Relaxed structures: Fm-3m VN(100) on Fm-3m ThN(100)

8 cells of VN(100) on 5 of ThN(100), with [010] along [01-3]; the film is strained by −0.5% and −0.5% in the plane and +0.5% along its normal. The learned potential PET-MAD placed the film on the substrate, for up to three pairs of terminations. DFT then relaxed up to 6 Å on each side of the interface, with the rest of the substrate held and the rest of the film rigid, and the same atoms of each slab alone.

The strained slab of Fm-3m VN(100) alone (48 N and 48 V atoms), relaxed in r2SCAN+rVV10:
96
Lattice="3.649 7.298 0 -7.298 3.649 0 0 0 24" pbc="T T F"
N 1.001 3.8 6.734
N 0.032 6.522 6.75
N -0.816 9.281 6.733
N -5.444 4.69 6.765
N -1.748 2.884 6.937
N -3.578 8.354 6.943
N -2.692 5.608 6.965
N 2.778 7.428 6.96
V 0.119 2.041 7.079
V -3.66 3.8 7.095
V -0.762 4.691 7.107
V 1.804 5.607 7.107
V -4.565 6.492 7.098
V -1.703 7.51 7.097
V 0.902 8.312 7.074
V -2.589 10.138 7.093
V 0.929 3.781 8.885
V -5.33 4.713 8.908
V 0.101 6.528 8.892
V -0.915 9.245 8.881
N 0.102 1.929 8.967
N -3.559 3.728 8.985
N -0.869 4.716 9.006
N 1.901 5.589 9.007
N -4.518 6.575 8.984
N -1.752 7.391 8.984
N 0.935 8.377 8.966
N -2.695 10.221 8.986
V -1.705 2.822 9.085
V -2.776 5.581 9.092
V 2.739 7.482 9.083
V -3.498 8.378 9.097
V -0.102 1.894 11.05
N 0.994 3.659 10.976
N -5.511 4.647 10.992
N 0.032 6.657 10.977
N -0.759 9.309 10.983
N -1.78 3.007 11.06
V -3.632 3.951 11.063
V -0.636 4.794 11.12
V 1.661 5.522 11.123
N -2.553 5.66 11.061
V -4.454 6.345 11.066
N 2.81 7.304 11.061
V -1.816 7.617 11.071
N -3.72 8.299 11.061
V 1.131 8.418 11.053
V -2.637 10.002 11.069
N 0.058 1.961 13.045
V -1.766 2.873 13.045
N -3.591 3.785 13.045
V 0.97 3.785 13.045
V -5.415 4.698 13.045
N -0.854 4.698 13.045
V -2.678 5.61 13.045
N 1.883 5.61 13.045
N -4.503 6.522 13.045
V 0.058 6.522 13.045
N -1.766 7.434 13.045
V 2.795 7.434 13.045
V -3.591 8.347 13.045
N 0.971 8.347 13.045
V -0.854 9.259 13.045
N -2.679 10.171 13.045
N -1.763 2.87 15.081
N 0.973 3.782 15.081
N -5.412 4.694 15.081
N -2.675 5.606 15.081
N 0.061 6.519 15.081
N 2.798 7.431 15.081
N -3.588 8.343 15.081
N -0.851 9.255 15.081
V 0.06 1.956 15.201
V -3.589 3.781 15.201
V -0.852 4.693 15.201
V 1.884 5.605 15.201
V -4.501 6.517 15.201
V -1.765 7.43 15.201
V 0.972 8.342 15.201
V -2.677 10.166 15.201
V -1.767 2.872 17.002
V 0.97 3.784 17.002
V -5.416 4.697 17.002
V -2.68 5.609 17.002
V 0.057 6.521 17.002
V 2.794 7.433 17.002
V -3.592 8.345 17.002
V -0.855 9.258 17.002
N 0.061 1.961 17.255
N -3.588 3.785 17.255
N -0.851 4.697 17.255
N 1.886 5.61 17.255
N -4.5 6.522 17.255
N -1.763 7.434 17.255
N 0.974 8.347 17.255
N -2.675 10.171 17.255
